Relaxed structures from a DFT study of these cases:
- Hf on Zn's site near the interface of amorphous Al2O3 on amorphous InGaZn4O7
- Hf on Zn's site with added H near the interface of amorphous Al2O3 on amorphous InGaZn4O7

They can include metastable forms and reference structures, such as a clean host or a free molecule. Learned potentials proposed many of the starting structures, and made any amorphous part.

A periodic cell (Al52Ga11HHfIn11O155Zn43, charge +3), relaxed in r2SCAN:
274
Lattice="11 0 0 0 11 0 0 0 25.5228" pbc="T T T"
O 2.19 0.313 0.044
Al 3.626 1.351 0.041
Zn 3.572 4.375 0.041
Zn 0.554 1.311 0.197
O 5.528 3.898 0.163
O 8.562 7.746 0.2
Zn 2.301 6.931 0.329
Al 10.69 4.571 0.354
Zn 10.532 7.899 0.405
Zn 5.103 8.652 0.4
Ga 6.653 0.508 0.506
In 7.546 5.819 0.629
O 7.008 9.736 0.609
O 3.218 8.824 0.789
Zn 8.623 2.343 1.386
O 3.009 5.588 1.449
O 6.043 7.201 1.451
O 3.966 1.91 1.692
O 10.421 1.585 1.84
O 6.883 1.394 2.112
O 7.762 4.025 2.06
O 0.878 7.618 2.084
In 7.758 8.462 2.146
In 5.709 3.212 2.249
O 10.851 4.486 2.154
Zn 4.478 6.522 2.365
Zn 1.358 5.723 2.557
Zn 2.362 8.896 2.6
O 8.77 6.662 2.663
Zn 10.684 10.926 2.777
Ga 3.064 0.982 3.015
O 9.542 9.39 3.019
O 1.677 10.707 3.018
Zn 0.352 2.798 3.163
O 4.923 4.899 3.332
Zn 10.484 7.678 3.475
In 8.96 4.829 3.628
O 3.817 7.917 3.607
O 6.971 9.578 3.712
Zn 6.351 0.606 3.806
O 2.178 2.444 3.824
O 4.417 10.99 3.785
O 5.442 2.497 4.402
O 1.954 5.494 4.444
Zn 5.221 9.026 4.401
In 3.454 3.891 4.627
O 10.218 3.409 4.721
Ga 8.687 10.028 4.659
O 10.325 0.189 4.821
Zn 5.792 5.804 4.824
O 1.016 8.444 4.81
Zn 1.147 10.419 5.022
O 9.978 6.397 5.13
Zn 2.668 7.299 5.066
O 7.605 5.029 5.295
O 7.691 0.475 5.354
Zn 4.334 0.64 5.63
O 6.431 7.404 5.627
In 0.389 4.878 5.751
Zn 9.46 1.627 5.885
Ga 8.207 6.898 5.93
O 8.949 8.725 5.98
In 6.463 3.268 6.124
O 4.666 4.719 6.08
O 2.474 0.298 6.154
O 4.984 9.779 6.199
In 10.876 8.05 6.527
O 1.817 3.641 6.677
O 3.368 7.668 6.837
Zn 6.617 10.785 6.83
O 5.456 1.473 7.047
Zn 1.534 1.713 6.957
O 8.239 2.538 7.136
Zn 5.407 8.125 7.215
Zn 2.981 9.628 7.267
O 0.577 6.236 7.473
O 10.736 1.509 7.588
O 0.966 9.37 7.637
O 8.704 6.841 7.837
Zn 4.679 5.17 7.955
O 6.201 3.989 8.183
Zn 2.338 6.875 8.22
O 6.726 9.611 8.369
Zn 4.224 1.248 8.522
Zn 9.718 2.898 8.518
Ga 1.97 3.897 8.52
Zn 0.119 10.836 8.506
Zn 7.326 5.505 8.596
O 5.753 6.756 8.611
Zn 6.956 2.26 8.673
O 2.591 2.195 8.882
Zn 10.268 5.764 8.916
O 3.915 10.344 8.869
In 8.309 8.543 9.049
O 3.131 5.175 9.125
O 0.386 4.071 9.438
O 8.788 4.532 9.392
O 9.585 10.101 9.651
O 5.692 1.381 9.915
O 2.475 7.725 9.903
O 8.557 2.039 10.036
Zn 5.682 10.264 9.989
O 1.249 0.071 10.133
Zn 5.557 7.309 10.417
O 10.491 7.024 10.515
In 2.9 9.675 10.577
Ga 8.584 0.345 10.712
O 7.697 7.353 10.753
In 2.177 1.774 10.955
Ga 8.345 3.643 11.03
Ga 1.229 7.264 11.098
Zn 3.491 5.097 11.156
O 4.798 8.883 11.245
O 7.211 10.315 11.221
Zn 10.957 10.273 11.297
Ga 5.388 2.425 11.379
O 6.564 3.872 11.376
Zn 0.367 4.388 11.41
O 3.718 3.195 11.514
O 3.432 0.316 11.823
O 9.495 4.875 11.93
O 4.909 6.186 11.927
O 1.151 8.92 11.918
O 1.717 5.726 12.029
Hf 9.101 6.901 12
O 0.667 2.637 12.127
O 9.704 0.388 12.167
Zn 6.248 5.199 12.819
O 8.44 2.688 12.995
Zn 4.647 7.889 12.967
Zn 7.438 9.715 12.97
O 5.616 1.537 13.096
Ga 10.177 1.929 13.135
O 9.255 8.666 13.148
Al 4.071 0.489 13.425
O 7.913 6.173 13.632
Zn 0.418 8.711 13.658
O 2.897 7.541 13.844
Zn 9 4.584 13.92
Al 1.901 6.017 13.95
O 0.106 6.816 13.961
Zn 4.279 3.227 14.139
O 6.321 8.36 14.061
H 9.232 8.483 14.138
Ga 7.028 2.258 14.157
Zn 1.565 2.639 14.165
O 2.709 4.392 14.174
O 0.25 1.135 14.327
O 3.195 1.626 14.331
O 4.232 9.942 14.35
O 10.527 3.673 14.409
O 6.192 4.004 14.359
O 7.154 10.727 14.608
O 1.37 9.713 14.944
Al 7.431 7.318 15.024
Al 2.912 8.865 15.02
Al 5.771 9.8 15.309
Al 0.358 0.022 15.613
O 9.029 7.849 15.685
O 7.829 1.888 15.79
O 1.515 5.865 15.768
Al 10.956 6.758 15.815
O 9.698 10.383 15.906
Al 8.133 0.176 16.005
O 4.231 5.686 15.988
Al 10.799 3.869 16.128
Al 2.831 4.49 16.11
Al 5.811 4.739 16.108
O 1.486 3.212 16.235
O 4.606 3.231 16.185
O 6.661 6.365 16.207
O 9.957 5.46 16.468
O 5.312 0.125 16.583
O 3.186 8.283 16.629
O 6.461 8.877 16.667
O 7.358 4.165 16.991
O 0.282 8.145 16.962
Al 9.695 8.945 16.96
O 0.754 0.603 17.135
Al 4.829 1.767 17.147
O 9.839 2.989 17.254
Al 7.961 2.549 17.542
Al 3.564 6.473 17.489
Al 1.604 2.002 17.559
Al 8.57 5.292 17.598
O 7.739 10.989 17.73
Al 6.415 7.428 17.81
Al 1.851 8.566 17.841
O 3.262 1.49 17.928
O 2.965 4.752 17.89
Al 6.096 10.235 18.017
O 6.175 2.315 18.217
O 5.063 6.459 18.455
O 7.816 6.6 18.515
O 2.41 7.151 18.649
O 9.467 9.404 18.65
O 2.184 9.999 18.777
O 1.093 2.959 18.932
O 5.917 8.774 19.04
O 8.807 1.887 19.063
Al 10.207 3.07 19.122
O 9.175 4.57 19.146
Al 3.317 0.28 19.228
O 5.086 0.111 19.331
Al 8.956 0.131 19.254
Al 2.49 4.197 19.484
Al 5.749 3.091 19.732
O 3.945 3.133 20.07
O 6.478 4.682 20.076
O 1.115 5.285 20.095
Al 5.196 5.899 20.134
O 0.706 8.386 20.096
Al 9.976 8.492 20.067
Al 8.175 5.615 20.192
O 10.66 0.23 20.254
Al 2.002 6.943 20.358
Al 1.166 10.117 20.402
O 9.288 7 20.48
O 7.741 10.787 20.546
O 3.554 5.582 20.643
Al 5.015 8.631 20.578
O 2.437 0.386 20.759
Al 6.096 0.342 20.897
O 10.532 3.004 20.953
O 3.282 8.338 20.975
O 5.885 2.068 21.152
O 5.855 7.157 21.195
Al 0.57 4.333 21.442
Al 10.739 1.402 21.676
O 9.521 9.181 21.652
O 5.289 9.964 21.669
Al 4.219 2.642 21.835
O 2.201 3.737 22.052
O 8.379 5.539 22.054
O 1.819 6.64 22.157
Al 9.018 7.289 22.215
Al 8.392 10.466 22.23
O 0.953 10.039 22.337
O 9.223 1.109 22.515
Al 3.282 5.339 22.525
Al 2.349 0.298 22.559
O 3.95 1.139 22.747
O 4.713 4.093 22.799
Al 2.953 8.08 22.757
O 1.065 1.589 22.939
O 6.824 0.32 22.978
O 10.798 4.787 22.985
O 7.624 7.941 23.022
Al 5.963 7.232 23.099
O 4.199 6.844 23.163
O 10.427 7.487 23.301
O 7.553 3.372 23.398
Al 8.966 4.557 23.354
Al 10.613 9.311 23.375
Al 5.06 10.561 23.394
Al 7.894 1.652 23.542
O 3.247 9.85 23.502
Al 0.81 6.347 23.671
Al 1.642 3.246 23.781
O 8.958 9.944 23.905
Al 6.038 4.214 23.983
O 2.282 5.088 24.101
O 5.756 8.875 24.116
O 6.52 5.882 24.209
O 1.925 7.87 24.24
Al 7.7 8.888 24.574
O 3.034 2.728 24.742
Al 2.123 9.572 25.03
O 5.055 0.418 25.087
O 0.404 3.146 25.125
O 9.076 4.719 25.14
O 0.297 9.561 25.089
O 8.026 1.473 25.271
O 0.353 6.136 25.445

A periodic cell (Al52Ga11HHfIn11O155Zn43, charge +3), relaxed in r2SCAN:
274
Lattice="11 0 0 0 11 0 0 0 25.5228" pbc="T T T"
O 2.191 0.305 0.035
Al 3.627 1.341 0.032
Zn 3.583 4.356 0.046
Zn 0.554 1.309 0.172
O 5.53 3.887 0.152
Zn 2.369 6.87 0.22
O 8.569 7.747 0.208
Al 10.687 4.578 0.339
Zn 10.546 7.895 0.409
Zn 5.102 8.656 0.382
Ga 6.658 0.502 0.5
In 7.549 5.828 0.622
O 7.013 9.731 0.602
O 3.213 8.799 0.769
Zn 8.62 2.335 1.375
O 3 5.589 1.437
O 6.029 7.207 1.448
O 3.958 1.892 1.69
O 10.418 1.576 1.824
O 7.762 4.021 2.031
O 6.881 1.381 2.107
O 10.837 4.485 2.143
O 0.831 7.625 2.107
In 7.738 8.464 2.147
In 5.717 3.211 2.228
Zn 4.453 6.546 2.357
Zn 1.341 5.74 2.521
Zn 2.33 8.885 2.555
O 8.727 6.651 2.674
Zn 10.627 10.917 2.762
Ga 3.039 0.973 3.001
O 1.645 10.697 2.999
Zn 0.337 2.793 3.147
O 9.506 9.377 3.056
O 4.885 4.899 3.285
Zn 10.441 7.662 3.479
In 8.946 4.805 3.607
O 3.775 7.929 3.607
O 6.943 9.598 3.703
O 4.368 0.004 3.836
Zn 6.296 0.658 3.827
O 2.155 2.421 3.828
O 5.485 2.546 4.341
O 1.932 5.478 4.423
Zn 5.211 9.023 4.373
In 3.451 3.869 4.589
O 10.201 3.399 4.708
Ga 8.627 10.03 4.683
O 10.272 0.189 4.819
Zn 5.787 5.746 4.764
O 0.955 8.449 4.844
Zn 2.601 7.298 5.038
Zn 1.085 10.415 4.964
O 9.946 6.407 5.132
O 7.653 0.506 5.346
O 7.591 4.992 5.275
O 6.395 7.364 5.552
Zn 4.191 0.488 5.702
In 0.379 4.85 5.729
Zn 9.414 1.604 5.913
Ga 8.16 6.838 5.897
In 6.425 3.24 6.136
O 4.635 4.712 6.053
O 8.861 8.743 6.064
O 2.34 0.166 6.235
O 5.033 9.722 6.208
In 10.817 8.025 6.533
O 1.772 3.58 6.68
O 3.215 7.673 6.845
Zn 6.553 10.875 6.827
O 5.298 1.5 6.972
Zn 1.477 1.659 7.009
Zn 5.214 8.004 7.065
O 8.203 2.526 7.163
Zn 2.785 9.572 7.419
O 0.531 6.189 7.458
O 10.682 1.413 7.636
O 8.638 6.793 7.793
Zn 4.628 5.133 7.933
O 0.823 9.189 7.881
O 6.173 4 8.184
Zn 2.25 6.852 8.285
Zn 4.202 1.224 8.54
Ga 1.95 3.855 8.517
O 5.659 6.789 8.517
O 6.827 10.054 8.515
Zn 9.692 2.832 8.563
Zn 0.056 10.785 8.633
Zn 6.97 2.304 8.749
Zn 7.259 5.527 8.676
In 8.189 8.627 8.745
Zn 10.204 5.65 8.812
O 2.536 2.148 8.902
O 3.847 10.327 8.886
O 3.094 5.151 9.121
O 0.349 4.038 9.409
O 8.741 4.528 9.443
O 9.554 9.956 9.733
O 5.643 1.444 9.912
H 10.619 8.01 9.922
O 2.493 7.689 9.975
O 8.564 2.017 10.058
Zn 5.675 10.346 10.123
O 1.2 0.021 10.254
Zn 5.446 7.352 10.327
O 10.581 7.142 10.375
O 7.575 7.399 10.462
In 2.88 9.675 10.636
Ga 8.572 0.296 10.731
In 2.184 1.75 10.991
Ga 8.39 3.629 11.13
Zn 3.532 5.093 11.173
O 4.782 8.897 11.245
Ga 1.362 7.255 11.294
Ga 5.403 2.466 11.403
O 6.582 3.917 11.363
Zn 0.404 4.367 11.369
O 7.13 10.486 11.406
O 3.713 3.204 11.522
Zn 10.94 10.212 11.496
O 3.51 0.337 11.81
Hf 8.883 6.998 11.81
O 9.606 5.034 11.859
O 4.953 6.204 11.891
O 0.684 2.646 12.134
O 1.732 5.667 12.089
O 1.161 8.869 12.081
O 9.697 0.416 12.194
O 9.348 8.65 12.735
Zn 6.307 5.24 12.826
O 8.47 2.708 12.88
Zn 4.735 7.902 12.982
Zn 7.668 9.733 13.046
O 5.634 1.639 13.14
Ga 10.176 1.976 13.149
Al 4.132 0.501 13.427
O 7.987 6.277 13.553
O 2.967 7.502 13.823
Zn 0.021 8.62 13.763
Zn 9.634 5.189 13.911
Ga 7.118 2.414 14.126
Zn 4.312 3.204 14.131
Al 1.996 6.007 14.064
O 0.152 6.659 14.128
O 6.373 8.359 14.074
Zn 1.585 2.629 14.187
O 2.731 4.369 14.233
O 0.245 1.152 14.337
O 3.198 1.602 14.322
O 4.239 9.934 14.324
O 10.519 3.641 14.411
O 6.2 4.074 14.359
O 7.179 10.7 14.631
Al 2.867 8.868 14.948
O 1.26 9.605 14.864
Al 7.549 7.368 15.019
Al 5.787 9.781 15.298
Al 0.372 10.983 15.571
O 7.843 1.912 15.751
O 9.118 7.784 15.785
O 1.704 5.945 15.907
O 9.707 10.383 15.914
Al 8.151 0.201 15.99
O 4.302 5.68 15.998
Al 0.091 6.722 16.001
Al 10.768 3.74 16.143
Al 5.872 4.768 16.096
O 4.598 3.229 16.17
Al 2.928 4.424 16.158
O 6.776 6.371 16.192
O 1.492 3.209 16.262
O 10.048 5.382 16.51
O 5.316 0.122 16.577
O 3.196 8.351 16.582
O 6.499 8.894 16.677
O 7.379 4.149 17.002
Al 9.731 8.95 16.976
O 0.851 0.537 17.081
Al 4.831 1.762 17.13
O 0.33 8.168 17.053
O 9.84 2.855 17.272
Al 3.556 6.472 17.451
Al 1.611 1.97 17.567
Al 7.95 2.514 17.558
Al 8.565 5.319 17.57
O 7.753 0.065 17.725
Al 6.441 7.447 17.803
Al 1.923 8.619 17.836
O 3.28 1.507 17.945
O 3.038 4.727 17.924
Al 6.117 10.254 18.008
O 6.162 2.319 18.208
O 5.069 6.497 18.431
O 7.819 6.6 18.534
O 2.442 7.176 18.632
O 9.463 9.429 18.66
O 2.228 10.022 18.816
O 1.092 2.934 18.939
O 5.949 8.796 19.042
O 8.771 1.915 19.139
Al 10.2 3.062 19.139
O 9.199 4.579 19.111
O 5.111 0.126 19.339
Al 8.959 0.152 19.268
Al 3.347 0.313 19.258
Al 2.51 4.18 19.498
Al 5.755 3.09 19.73
O 3.952 3.107 20.097
O 6.48 4.684 20.059
O 1.133 5.287 20.072
Al 5.206 5.912 20.102
O 0.725 8.401 20.114
Al 9.995 8.504 20.062
Al 8.194 5.619 20.167
O 10.678 0.25 20.254
Al 2.017 6.95 20.337
Al 1.187 10.131 20.412
O 9.322 7 20.471
O 3.573 5.576 20.637
Al 5.031 8.639 20.566
O 7.753 10.779 20.554
O 2.451 0.409 20.782
Al 6.115 0.343 20.899
O 10.536 3.024 20.968
O 3.298 8.338 20.967
O 5.913 2.071 21.159
O 5.859 7.16 21.187
Al 0.574 4.361 21.433
Al 10.749 1.416 21.68
O 9.532 9.185 21.652
O 5.295 9.968 21.667
Al 4.258 2.63 21.847
O 8.38 5.544 22.034
O 2.19 3.761 22.058
O 1.825 6.634 22.141
Al 9.024 7.295 22.199
Al 8.403 10.467 22.233
O 0.959 10.053 22.349
O 9.234 1.111 22.518
Al 3.289 5.34 22.513
Al 2.358 0.308 22.574
Al 2.961 8.083 22.738
O 3.967 1.141 22.769
O 4.716 4.089 22.806
O 6.832 0.32 22.98
O 1.072 1.598 22.95
O 10.798 4.81 22.979
O 7.633 7.937 23.018
Al 5.969 7.233 23.085
O 4.202 6.847 23.163
Al 8.967 4.569 23.338
O 10.423 7.492 23.298
O 7.559 3.378 23.392
Al 10.617 9.313 23.373
Al 5.069 10.558 23.391
Al 7.899 1.657 23.534
O 3.257 9.848 23.499
Al 0.8 6.354 23.65
Al 1.645 3.254 23.776
O 8.963 9.944 23.907
Al 6.047 4.216 23.978
O 2.299 5.104 24.108
O 5.765 8.874 24.108
O 6.521 5.885 24.207
O 1.916 7.88 24.21
Al 7.71 8.883 24.57
O 3.026 2.724 24.747
Al 2.122 9.565 25.017
O 5.056 0.404 25.092
O 0.402 3.152 25.117
O 9.077 4.737 25.125
O 0.297 9.559 25.093
O 8.025 1.473 25.263
O 0.368 6.14 25.439

A periodic cell (Al52Ga11HHfIn11O155Zn43, charge +3), relaxed in r2SCAN:
274
Lattice="11 0 0 0 11 0 0 0 25.5228" pbc="T T T"
O 2.184 0.315 0.041
Al 3.621 1.352 0.033
Zn 3.568 4.392 0.029
Zn 0.553 1.323 0.191
O 5.53 3.924 0.167
O 8.551 7.742 0.211
Zn 2.301 6.936 0.336
Al 10.688 4.583 0.364
Zn 10.524 7.896 0.388
Zn 5.099 8.65 0.398
Ga 6.662 0.511 0.49
In 7.526 5.822 0.616
O 7.008 9.739 0.62
O 3.217 8.828 0.792
Zn 8.615 2.363 1.382
O 3.013 5.59 1.458
O 6.035 7.201 1.474
O 3.951 1.911 1.688
O 10.416 1.606 1.845
O 6.874 1.408 2.096
O 7.744 4.043 2.065
O 0.883 7.617 2.098
In 5.679 3.219 2.23
O 10.845 4.501 2.175
In 7.753 8.473 2.156
Zn 4.472 6.515 2.389
Zn 1.373 5.728 2.575
Zn 2.353 8.915 2.591
O 8.775 6.693 2.695
Zn 10.67 10.944 2.776
Ga 3.047 0.991 3.012
O 9.523 9.417 3.035
O 1.656 10.718 3.027
Zn 0.351 2.801 3.174
O 4.882 4.887 3.386
Zn 10.476 7.702 3.468
In 8.976 4.842 3.611
O 3.797 7.92 3.61
O 6.963 9.599 3.732
Zn 6.315 0.573 3.752
O 2.174 2.451 3.838
O 4.382 10.973 3.779
O 5.4 2.446 4.337
Zn 5.199 9.028 4.385
O 1.968 5.494 4.475
O 10.216 3.412 4.746
In 3.441 3.876 4.706
Ga 8.678 10.072 4.676
O 10.304 0.22 4.831
Zn 5.803 5.769 4.838
O 0.977 8.457 4.815
Zn 1.118 10.431 5.039
O 9.959 6.404 5.142
Zn 2.63 7.335 5.063
O 7.599 4.98 5.266
O 7.672 0.549 5.355
Zn 4.299 0.627 5.634
O 6.418 7.38 5.615
In 0.388 4.883 5.77
Zn 9.464 1.677 5.909
Ga 8.198 6.897 5.915
In 6.524 3.141 5.957
O 8.911 8.763 6.005
O 2.452 0.304 6.17
O 4.822 4.546 6.165
O 4.988 9.802 6.176
In 10.847 8.054 6.537
O 1.861 3.642 6.665
O 3.322 7.688 6.839
Zn 6.593 10.818 6.818
Zn 1.506 1.71 6.987
O 5.438 1.531 7.06
O 8.161 2.633 7.167
Zn 5.363 8.164 7.186
Zn 2.901 9.635 7.327
O 0.572 6.241 7.462
O 10.686 1.549 7.59
O 0.896 9.431 7.612
O 8.706 6.857 7.794
Zn 4.654 5.197 7.942
Zn 2.319 6.873 8.247
O 6.677 9.671 8.362
Ga 1.985 3.876 8.531
O 5.677 6.774 8.531
Zn 4.202 1.216 8.553
Zn 9.709 2.932 8.583
Zn 0.096 10.879 8.571
Zn 6.945 2.211 8.668
O 6.069 4.047 8.77
Zn 7.348 5.698 8.784
O 2.546 2.153 8.881
Zn 10.271 5.751 8.91
In 8.323 8.639 8.901
O 3.872 10.325 8.893
O 3.117 5.174 9.128
O 0.376 4.054 9.405
O 8.759 4.553 9.439
O 9.553 10.138 9.635
H 6.021 4.094 9.756
O 5.673 1.366 9.924
O 2.442 7.729 9.917
O 8.542 2.041 10.022
Zn 5.68 10.263 10.056
O 1.202 0.03 10.208
Zn 5.439 7.333 10.347
O 10.504 7.02 10.444
O 7.583 7.296 10.452
In 2.866 9.665 10.643
Ga 8.576 0.362 10.761
In 2.148 1.746 10.986
Ga 8.366 3.602 11.137
Ga 1.209 7.266 11.145
Zn 3.484 5.091 11.223
O 4.771 8.877 11.251
O 7.194 10.352 11.287
Ga 5.361 2.36 11.434
O 6.536 3.852 11.367
Zn 0.377 4.398 11.384
Zn 10.899 10.137 11.375
O 3.705 3.179 11.477
O 3.489 0.34 11.815
Hf 8.961 6.948 11.781
O 9.54 4.912 11.92
O 4.96 6.171 11.895
O 1.718 5.717 12.048
O 1.164 8.866 12.035
O 0.669 2.661 12.135
O 9.739 0.397 12.169
O 9.335 8.636 12.715
Zn 6.324 5.228 12.838
O 8.418 2.596 12.859
Zn 4.715 7.87 12.988
Zn 7.651 9.691 13.015
Ga 10.167 1.956 13.149
O 5.619 1.569 13.151
Al 4.092 0.481 13.444
O 7.983 6.253 13.565
Zn 0.041 8.628 13.699
O 2.964 7.493 13.832
Zn 9.576 5.15 13.949
Al 1.952 6.018 14.006
Ga 7.096 2.366 14.138
O 0.107 6.654 14.086
O 6.363 8.346 14.071
Zn 1.568 2.628 14.175
Zn 4.295 3.207 14.16
O 2.709 4.377 14.203
O 0.249 1.133 14.328
O 3.187 1.61 14.332
O 4.223 9.923 14.338
O 10.466 3.596 14.416
O 6.187 4.04 14.354
O 7.187 10.684 14.608
O 1.251 9.583 14.864
Al 7.549 7.347 15.007
Al 2.858 8.846 14.96
Al 5.787 9.771 15.285
Al 0.366 10.967 15.565
O 7.823 1.891 15.767
O 9.115 7.766 15.796
O 1.656 5.944 15.86
O 9.701 10.373 15.924
Al 8.14 0.179 15.991
O 4.285 5.682 15.993
Al 0.043 6.731 15.962
Al 10.749 3.728 16.139
Al 2.877 4.467 16.136
Al 5.856 4.758 16.099
O 1.476 3.213 16.249
O 4.6 3.232 16.181
O 6.764 6.363 16.189
O 10.025 5.369 16.489
O 5.321 0.123 16.568
O 3.188 8.333 16.596
O 6.491 8.891 16.674
O 7.368 4.14 17.007
Al 9.726 8.941 16.984
O 0.853 0.537 17.068
Al 4.83 1.76 17.132
O 0.32 8.152 17.056
O 9.829 2.847 17.277
Al 3.562 6.481 17.459
Al 1.61 1.972 17.552
Al 7.94 2.504 17.563
Al 8.556 5.31 17.568
O 7.746 0.05 17.732
Al 6.441 7.439 17.798
Al 1.907 8.606 17.843
O 3.275 1.503 17.941
O 3.006 4.744 17.907
Al 6.107 10.244 18.001
O 6.157 2.31 18.221
O 5.075 6.48 18.431
O 7.818 6.595 18.533
O 2.449 7.177 18.648
O 9.461 9.424 18.668
O 2.212 10.017 18.817
O 1.088 2.935 18.928
O 5.939 8.788 19.04
O 8.764 1.908 19.146
Al 10.195 3.056 19.137
O 9.198 4.577 19.112
O 5.097 0.113 19.335
Al 8.95 0.145 19.272
Al 3.333 0.307 19.252
Al 2.497 4.182 19.48
Al 5.749 3.091 19.736
O 3.944 3.121 20.088
O 6.481 4.683 20.072
O 1.135 5.285 20.086
Al 5.208 5.913 20.108
O 0.722 8.396 20.125
Al 9.993 8.503 20.072
Al 8.196 5.616 20.171
O 10.673 0.243 20.261
Al 2.022 6.951 20.351
Al 1.183 10.127 20.417
O 9.312 7.003 20.479
O 3.574 5.586 20.644
Al 5.026 8.643 20.57
O 7.745 10.776 20.564
O 2.446 0.408 20.784
Al 6.102 0.343 20.886
O 10.539 3.017 20.966
O 3.296 8.345 20.983
O 5.89 2.065 21.162
O 5.86 7.165 21.189
Al 0.58 4.348 21.44
Al 10.745 1.411 21.684
O 9.534 9.184 21.665
O 5.296 9.972 21.674
Al 4.226 2.638 21.845
O 8.393 5.539 22.046
O 2.203 3.748 22.06
O 1.828 6.64 22.155
Al 9.027 7.291 22.21
Al 8.395 10.464 22.242
O 0.958 10.054 22.357
O 9.23 1.108 22.523
Al 3.291 5.343 22.517
Al 2.351 0.31 22.578
O 3.955 1.146 22.776
O 4.714 4.09 22.809
Al 2.964 8.081 22.757
O 6.831 0.32 23.004
O 1.064 1.601 22.958
O 10.81 4.792 22.993
O 7.632 7.942 23.02
Al 5.969 7.237 23.084
O 4.208 6.845 23.168
O 10.429 7.487 23.312
O 7.56 3.379 23.403
Al 8.976 4.564 23.353
Al 10.614 9.313 23.375
Al 5.066 10.568 23.396
Al 7.901 1.658 23.54
O 3.256 9.851 23.51
Al 0.821 6.352 23.671
Al 1.639 3.26 23.784
O 8.96 9.942 23.919
Al 6.044 4.22 23.977
O 2.289 5.099 24.105
O 5.765 8.874 24.123
O 6.525 5.887 24.201
O 1.932 7.871 24.241
Al 7.698 8.886 24.575
O 3.028 2.738 24.751
Al 2.123 9.572 25.026
O 5.054 0.417 25.097
O 0.408 3.162 25.141
O 9.076 4.728 25.147
O 0.297 9.555 25.098
O 8.037 1.482 25.271
O 0.36 6.143 25.453
